Relaxed structures from a DFT study of interstitial H in amorphous InGaZnO4 of low density (5.53 g/cm³)

They can include metastable forms and reference structures, such as a clean host or a free molecule. Learned potentials proposed many of the starting structures, and made any amorphous part.

A periodic cell (24 Ga, 1 H, 24 In, 96 O and 24 Zn atoms, charge -1), relaxed in r2SCAN:
169
Lattice="13.0894 0 0 0 13.0894 0 0 0 13.0894" pbc="T T T"
O 6.434 4.795 0.109
Ga 4.168 0.801 0.185
O 9.393 4.044 0.211
O 8.082 9.352 0.236
In 9.8 10.67 0.345
O 11.716 11.895 0.343
O 9.74 6.634 0.36
In 0.99 12.989 0.367
O 1.641 3.339 0.534
In 13.04 10.075 0.564
Ga 6.537 3.019 0.808
O 5.304 7.729 0.86
O 4.833 2.313 1.016
Zn 11.368 7.415 1.043
O 4.303 10.191 0.956
O 12.929 6.079 1.106
Zn 5.792 11.401 1.081
O 2.939 0.007 1.361
Ga 5.662 5.986 1.385
O 1.481 8.712 1.412
O 10.355 1.725 1.477
O 11.229 9.365 1.495
Zn 2.647 10.83 1.511
Zn 7.168 8.422 1.625
O 13.088 0.944 1.837
In 8.715 5.16 1.87
O 9.248 11.952 1.928
Zn 3.541 3.453 1.96
O 4.118 5.247 2.03
O 0.863 11.368 2.024
Ga 0.875 2.522 2.062
O 7.272 6.575 2.186
In 11.137 12.987 2.225
O 6.635 10.212 2.441
O 7.031 3.702 2.502
Zn 4.602 8.937 2.474
O 12.622 3.628 2.71
Ga 10.922 2.815 2.858
O 2.386 2.363 3.087
Ga 8.153 11.074 3.071
In 12.923 5.671 3.168
Ga 5.809 12.839 3.161
O 11.421 7.215 3.265
Zn 1.696 8.524 3.342
Zn 2.808 0.507 3.369
O 9.879 4.214 3.369
O 3.069 9.926 3.38
In 11.278 9.43 3.633
Zn 3.458 6.037 3.708
O 11.686 11.572 3.707
O 1.573 6.641 3.83
O 4.713 7.568 3.826
O 9.191 9.76 3.756
Ga 0.412 11.42 3.783
O 11.041 1.335 3.995
Ga 6.599 3.428 4.261
O 7.343 12.245 4.342
O 0.336 9.624 4.447
O 4.397 12.786 4.383
O 1.696 12.38 4.65
O 5.188 2.279 4.706
H 4.447 2.978 4.665
O 3.656 4.368 4.786
Ga 10.961 6.74 5.047
O 8 2.459 5.055
O 7.455 7.88 5.113
In 3.519 10.904 5.125
O 12.409 5.589 5.313
Ga 5.649 8.168 5.263
O 6.398 4.866 5.376
O 9.376 5.969 5.405
Ga 8.854 8.991 5.393
In 9.319 3.962 5.595
O 10.657 8.499 5.577
O 5.333 9.955 5.615
In 8.186 0.532 5.663
Ga 11.347 1.294 5.799
Zn 1.244 6.362 5.905
Zn 2.552 3.461 6.106
Ga 4.628 5.34 6.12
Zn 6.736 11.06 6.19
In 4.59 0.847 6.328
O 10.974 3.047 6.315
O 3.11 6.588 6.255
Ga 0.727 9.612 6.335
O 2.695 1.616 6.377
O 9.976 0.277 6.547
In 7.589 6.275 6.559
O 2.541 9.674 6.575
O 5.559 6.95 6.747
O 8.343 10.197 6.653
In 1.441 13.004 6.718
O 12.869 1.144 6.75
O 0.26 7.905 6.776
O 6.515 12.967 6.877
O 0.005 11.18 7.021
O 3.506 12.158 6.964
O 1.242 4.56 7.097
In 12.324 4.235 7.282
O 4.158 4.22 7.519
O 8.481 4.545 7.626
Zn 3.838 7.604 7.677
O 11.369 5.942 8.03
O 8.532 7.409 8.048
Ga 12.106 7.618 8.048
Zn 8.927 9.29 8.3
In 3.406 10.633 8.378
Zn 9.597 0.288 8.517
In 11.567 11.198 8.463
O 4.96 1.399 8.581
Zn 2.511 4.777 8.583
O 4.734 9.054 8.621
O 11.045 9.059 8.565
Ga 6.541 0.436 8.743
O 8.074 1.426 8.744
Zn 12.854 1.299 8.777
O 9.456 11.358 8.829
O 1.398 0.182 8.909
Zn 4.883 3.445 9.115
In 9.486 5.921 9.075
O 12.301 3.102 9.165
Zn 8.038 3.34 9.168
O 2.887 6.613 9.243
O 11.363 0.144 9.27
O 1.769 9.994 9.441
In 3.095 1.123 9.745
O 13.069 7.533 9.683
O 2.912 3.235 9.78
Zn 1.803 8.175 9.934
O 6.567 12.123 9.936
O 6.434 3.966 10.048
Ga 5.886 8.703 10.022
O 7.691 9.145 10.072
O 3.595 12.095 10.078
O 9.601 4.108 10.244
O 12.292 10.933 10.455
Ga 11.17 3.162 10.602
In 8.396 11.082 10.6
In 1.235 11.666 10.583
O 5.505 7.006 10.71
In 11.671 8.875 10.696
Zn 12.592 6.011 10.795
O 10.554 6.796 10.777
Ga 3.685 6.434 10.92
Ga 5.108 11.711 11.069
O 8.071 6.067 11.254
O 5.287 9.908 11.308
Ga 6.291 5.28 11.353
In 11.347 12.838 11.45
O 0.325 0.323 11.522
O 9.953 9.601 11.532
O 10.572 1.776 11.651
O 4.25 4.898 11.652
O 1.244 5.651 11.706
O 2.877 7.914 11.74
O 3.269 1.476 11.822
Zn 2.944 3.452 11.845
O 11.745 4.518 11.781
In 8.675 7.967 11.882
Ga 9.816 5.317 11.996
O 9.359 12.229 11.963
O 12.677 8.35 12.444
O 1.54 11.087 12.592
Zn 4.344 8.858 12.658
O 5.334 12.566 12.675
Zn 0.222 4.492 13.006
O 7.611 1.854 13.07
Ga 9.379 2.189 13.06
In 1.313 7.244 13.08

A periodic cell (24 Ga, 1 H, 24 In, 96 O and 24 Zn atoms, charge -1), relaxed in HSE06:
169
Lattice="13.0894 0 0 0 13.0894 0 0 0 13.0894" pbc="T T T"
O 6.414 4.784 0.105
Ga 4.171 0.795 0.177
O 9.379 4.042 0.209
O 8.112 9.324 0.234
In 9.786 10.671 0.331
O 11.691 11.889 0.336
O 9.752 6.621 0.356
In 1.006 12.982 0.367
O 1.638 3.348 0.514
In 13.005 10.095 0.569
Ga 6.536 3.015 0.811
O 5.321 7.723 0.882
O 4.837 2.304 1.01
O 4.294 10.179 0.964
O 12.945 6.107 1.123
Zn 11.356 7.414 1.073
Zn 5.772 11.397 1.074
O 2.934 0.017 1.345
Ga 5.673 5.976 1.393
O 1.46 8.739 1.413
O 10.355 1.726 1.483
O 11.215 9.373 1.502
Zn 2.603 10.747 1.49
Zn 7.18 8.411 1.621
O 13.081 0.957 1.793
In 8.719 5.139 1.869
O 9.25 11.95 1.915
Ga 0.873 2.528 2.035
Zn 3.545 3.444 1.953
O 4.135 5.236 2.042
O 0.851 11.379 2.022
O 7.292 6.552 2.173
In 11.137 12.99 2.209
O 6.646 10.212 2.426
O 7.026 3.694 2.508
Zn 4.61 8.943 2.492
O 12.629 3.646 2.685
Ga 10.939 2.818 2.853
O 2.372 2.359 3.069
Ga 8.148 11.091 3.06
In 12.931 5.679 3.174
Ga 5.788 12.834 3.172
O 11.429 7.222 3.262
Zn 1.673 8.527 3.349
Zn 2.788 0.497 3.354
O 9.88 4.205 3.359
O 3.06 9.917 3.393
In 11.259 9.446 3.628
Zn 3.468 6.031 3.713
O 11.683 11.577 3.685
O 1.578 6.64 3.83
O 4.722 7.566 3.838
O 9.184 9.792 3.768
Ga 0.405 11.421 3.78
O 11.081 1.342 3.983
Ga 6.608 3.434 4.271
O 7.347 12.262 4.338
O 0.313 9.633 4.448
O 4.381 12.785 4.395
O 5.209 2.275 4.736
H 4.471 2.965 4.691
O 1.68 12.377 4.657
O 3.672 4.365 4.801
Ga 10.961 6.745 5.034
O 8.018 2.473 5.054
O 7.46 7.872 5.119
In 3.512 10.898 5.128
O 12.411 5.606 5.303
Ga 5.656 8.162 5.271
O 6.406 4.863 5.391
O 9.389 5.958 5.407
Ga 8.846 8.996 5.384
In 9.342 3.959 5.597
O 10.645 8.501 5.55
O 5.329 9.951 5.607
In 8.164 0.552 5.657
Ga 11.352 1.302 5.787
Zn 1.254 6.375 5.912
Zn 2.564 3.461 6.118
Ga 4.635 5.338 6.131
Zn 6.731 11.06 6.189
In 4.577 0.831 6.333
O 11.012 3.066 6.287
O 3.124 6.587 6.271
Ga 0.71 9.624 6.332
O 2.697 1.609 6.381
O 9.953 0.322 6.525
In 7.603 6.266 6.554
O 2.518 9.701 6.573
O 8.322 10.172 6.66
In 1.442 13.005 6.721
O 12.859 1.114 6.75
O 5.576 6.944 6.751
O 0.254 7.918 6.78
O 6.511 12.976 6.871
O 13.077 11.177 7.037
O 3.498 12.151 6.967
O 1.239 4.558 7.102
In 12.331 4.24 7.293
O 4.16 4.229 7.532
O 8.507 4.537 7.617
Zn 3.867 7.577 7.707
O 11.395 5.942 8.044
O 8.537 7.375 8.052
Ga 12.117 7.625 8.06
Zn 8.924 9.261 8.296
In 3.394 10.63 8.377
Zn 9.6 0.29 8.498
In 11.562 11.196 8.471
O 4.956 1.386 8.582
Zn 2.515 4.777 8.588
O 4.731 9.066 8.629
O 11.043 9.057 8.565
Ga 6.541 0.437 8.742
O 8.069 1.422 8.746
Zn 12.844 1.288 8.772
O 9.462 11.363 8.809
O 1.405 0.182 8.912
Zn 4.878 3.433 9.123
In 9.51 5.906 9.062
O 12.28 3.095 9.161
Zn 8.038 3.342 9.164
O 11.357 0.137 9.278
O 2.889 6.616 9.263
O 1.786 10 9.466
In 3.099 1.108 9.745
O 13.062 7.559 9.694
O 2.91 3.216 9.774
O 6.578 12.126 9.933
O 6.435 3.979 10.039
Zn 1.802 8.177 9.962
Ga 5.89 8.712 10.024
O 7.692 9.153 10.058
O 3.609 12.09 10.067
O 9.602 4.114 10.242
O 12.29 10.932 10.444
Ga 11.167 3.165 10.61
In 8.407 11.079 10.569
In 1.224 11.659 10.589
O 5.507 7.017 10.718
In 11.669 8.891 10.694
Zn 12.561 6.034 10.81
O 10.549 6.791 10.768
Ga 3.694 6.444 10.931
Ga 5.117 11.711 11.059
O 8.069 6.073 11.277
O 5.301 9.912 11.311
Ga 6.293 5.28 11.353
In 11.345 12.841 11.45
O 0.322 0.296 11.532
O 9.95 9.593 11.521
O 4.246 4.896 11.633
O 10.572 1.776 11.656
O 1.207 5.701 11.715
O 3.285 1.466 11.808
Zn 2.953 3.436 11.835
O 11.733 4.515 11.787
O 2.887 7.908 11.765
In 8.697 7.956 11.882
O 9.366 12.206 11.935
Ga 9.808 5.313 11.996
O 12.67 8.387 12.441
O 1.512 11.08 12.595
Zn 4.378 8.848 12.665
O 5.33 12.562 12.664
Zn 0.223 4.526 13.012
O 7.617 1.854 13.085
Ga 9.382 2.188 13.066
In 1.289 7.284 13.077

A periodic cell (24 Ga, 24 In, 96 O and 24 Zn atoms), relaxed in r2SCAN:
168
Lattice="13.0894 0 0 0 13.0894 0 0 0 13.0894" pbc="T T T"
O 7.778 1.834 0.027
O 9.458 4.136 0.243
O 6.321 4.558 0.22
O 7.835 9.541 0.206
Ga 4.388 0.604 0.294
O 1.493 3.254 0.289
In 9.781 10.804 0.337
O 11.751 12.01 0.344
O 9.707 6.764 0.4
In 0.987 13.018 0.384
Zn 6.165 10.756 0.545
In 13.007 10.139 0.6
O 5.391 7.594 0.843
O 4.356 10.091 0.921
Ga 6.734 2.888 1.006
O 12.895 6.121 1.113
Zn 11.353 7.517 1.06
O 2.992 13.002 1.312
O 1.44 8.761 1.407
Zn 2.696 10.838 1.408
O 10.524 1.847 1.482
Ga 5.737 5.878 1.473
O 11.136 9.495 1.523
O 5.434 1.511 1.642
Zn 7.163 8.378 1.681
O 0.137 0.996 1.918
In 8.87 5.228 1.942
O 9.243 12.071 1.883
Ga 1.037 2.608 1.964
O 0.891 11.398 2.031
O 7.347 6.55 2.235
In 11.178 13.081 2.233
O 4.336 5.117 2.35
O 6.624 10.25 2.454
O 7.246 3.693 2.614
Zn 4.669 9.103 2.553
O 12.812 3.696 2.734
Ga 11.118 2.895 2.886
O 2.474 2.298 3.044
Ga 8.015 11.326 3.009
In 12.918 5.761 3.186
Zn 2.67 0.415 3.279
Ga 5.708 0.697 3.318
Zn 3.905 3.485 3.259
O 11.407 7.336 3.252
Zn 1.658 8.63 3.334
O 10.096 4.317 3.4
O 3.053 10.011 3.35
Zn 3.465 6.244 3.744
In 11.166 9.597 3.651
O 11.702 11.682 3.712
O 1.57 6.749 3.843
O 4.753 7.709 3.846
Ga 0.419 11.457 3.782
O 7.281 12.886 3.854
O 11.101 1.415 4.019
O 9.117 10.224 3.963
O 4.371 12.869 4.196
Ga 6.694 3.517 4.361
O 5.407 2.165 4.473
O 0.292 9.684 4.461
O 1.695 12.4 4.679
O 3.519 4.521 4.868
Ga 10.937 6.87 5.021
O 7.461 7.977 5.102
In 3.55 10.997 5.068
O 8.071 2.6 5.216
O 12.389 5.718 5.336
Ga 5.66 8.261 5.314
O 6.316 4.937 5.421
O 9.367 6.045 5.373
Ga 8.768 9.18 5.427
O 10.566 8.628 5.529
In 8.2 0.597 5.561
In 9.463 4.049 5.615
O 5.344 10.055 5.648
Ga 11.387 1.328 5.822
Zn 1.252 6.456 5.926
Zn 2.562 3.513 6.221
Ga 4.587 5.437 6.177
In 4.609 0.924 6.27
O 2.724 1.668 6.325
O 3.123 6.727 6.266
Ga 0.731 9.694 6.33
O 11.057 3.087 6.367
O 9.961 0.327 6.506
In 7.595 6.332 6.538
O 2.546 9.79 6.541
Zn 6.591 11.057 6.597
In 1.479 13.062 6.741
O 12.9 1.179 6.79
O 5.575 7.035 6.782
O 0.266 7.995 6.815
O 8.242 10.244 6.804
O 6.545 13.028 6.822
O 3.587 12.228 6.914
O 0.024 11.249 7.056
O 1.268 4.665 7.159
In 12.366 4.307 7.323
O 4.128 4.286 7.566
O 8.515 4.61 7.617
Zn 3.85 7.676 7.732
O 8.516 7.444 8.047
O 11.429 6.002 8.116
Ga 12.132 7.696 8.094
In 3.392 10.71 8.34
Zn 8.951 9.294 8.358
Zn 9.627 0.351 8.486
In 11.595 11.253 8.492
O 4.969 1.445 8.563
O 11.031 9.11 8.599
O 4.761 9.161 8.618
Ga 6.561 0.514 8.726
Zn 2.494 4.79 8.693
Zn 12.918 1.365 8.818
O 8.097 1.479 8.768
O 9.498 11.433 8.835
O 1.482 0.256 8.932
In 9.505 5.97 9.042
Zn 4.886 3.476 9.141
O 12.344 3.179 9.195
Zn 8.03 3.406 9.162
O 11.401 0.217 9.265
O 2.865 6.661 9.256
O 1.78 10.048 9.422
O 13.047 7.626 9.753
O 6.563 12.126 9.847
In 3.174 1.154 9.889
O 2.935 3.247 9.892
Zn 1.803 8.242 9.961
Ga 5.881 8.721 10.028
O 6.428 3.99 10.078
O 7.691 9.194 10.085
O 3.616 12.125 10.114
O 9.567 4.193 10.255
O 12.279 10.967 10.495
Ga 11.165 3.28 10.587
In 8.412 11.162 10.574
In 1.243 11.683 10.598
Zn 12.651 6.038 10.739
O 5.471 7.039 10.699
O 10.359 6.94 10.78
In 11.581 8.915 10.754
Ga 3.667 6.463 10.929
Ga 5.146 11.693 11.036
O 5.325 9.895 11.366
In 11.391 12.927 11.434
O 0.41 0.366 11.512
Ga 6.229 5.215 11.469
O 7.938 6.086 11.486
O 9.876 9.661 11.625
O 10.672 1.877 11.659
O 11.699 4.684 11.733
O 4.248 4.954 11.709
O 1.25 5.712 11.711
O 2.846 7.944 11.745
In 8.553 8.041 11.9
O 9.394 12.321 11.918
O 3.715 1.562 11.963
Zn 2.968 3.467 11.995
Ga 9.756 5.438 12.017
O 12.587 8.407 12.509
O 1.531 11.099 12.605
Zn 4.365 8.704 12.687
O 5.519 12.381 12.697
Zn 0.157 4.552 12.983
Ga 9.515 2.283 13.081
In 1.255 7.301 13.078
